Relaxed point defects in Hf2NbC2 (C2/c)

Each is one defect in a periodic cell, named by the atoms that it adds and removes. Nearby atoms may have rearranged, and its site needn't be the most stable one. Unless it was free, the lattice is the bulk crystal's, which may come from another functional.

Be in place of one C atom (BeC23Hf24Nb12), relaxed in r2SCAN:
60
Lattice="-3.4633 0 10.5412 -10.0622 -4.9117 5.2616 20.1245 0 -10.5232" pbc="T T T"
C 15.136 -0.817 -7.909
Hf 13.328 -0.735 -6.619
C 16.977 -0.828 -5.254
Be 11.378 -0.834 -5.238
Hf 9.643 -4.14 -3.952
Hf 12.484 -2.482 -3.889
Nb 9.56 -0.602 -3.885
Nb 15.18 -0.613 -3.95
C 7.785 -4.088 -2.63
C 7.814 -0.808 -2.613
C 13.413 -0.832 -2.601
Nb 5.995 -4.303 -1.315
Hf 3.208 -2.488 -1.32
Hf 8.748 -2.478 -1.296
Hf 5.973 -0.729 -1.308
Hf 11.534 -0.736 -1.323
C 4.207 -4.092 -0.003
C 4.133 -0.819 0.005
C 9.69 -0.824 0.012
C 15.25 -0.808 0.023
Hf 7.9 -4.19 1.319
Hf -0.439 -2.43 1.322
Hf 5.136 -2.433 1.304
Hf 10.68 -2.438 1.312
Nb 2.338 -0.619 1.317
Nb 7.898 -0.612 1.335
Nb 13.461 -0.597 1.329
Hf 2.394 -4.087 1.388
C 6.046 -4.105 2.627
C 0.551 -0.811 2.635
C 6.093 -0.825 2.622
C 0.483 -4.081 2.652
Nb -6.858 -4.296 3.95
Hf -4.07 -2.481 3.947
Hf 7.029 -2.533 3.884
Hf -1.299 -0.727 3.944
Nb -1.308 -4.298 3.971
Nb 4.257 -4.313 3.953
Hf 1.459 -2.476 3.977
Hf 4.275 -0.746 3.972
C -8.639 -4.097 5.258
C -3.098 -4.092 5.267
C 2.469 -4.089 5.269
C 2.401 -0.827 5.277
Hf -4.94 -4.186 6.588
Hf 0.613 -4.182 6.578
Hf -2.154 -2.436 6.574
Hf 3.364 -2.431 6.607
Nb 0.61 -0.608 6.597
C -6.783 -4.111 7.921
C -1.233 -4.09 7.898
C -1.178 -0.824 7.9
Nb -8.581 -4.312 9.225
Nb -3.076 -4.235 9.157
Hf -5.811 -2.483 9.24
Hf -3.026 -0.751 9.225
C -10.377 -4.093 10.529
C -4.831 -4.092 10.549
Hf -6.692 -4.172 11.855
C -8.529 -4.089 13.178
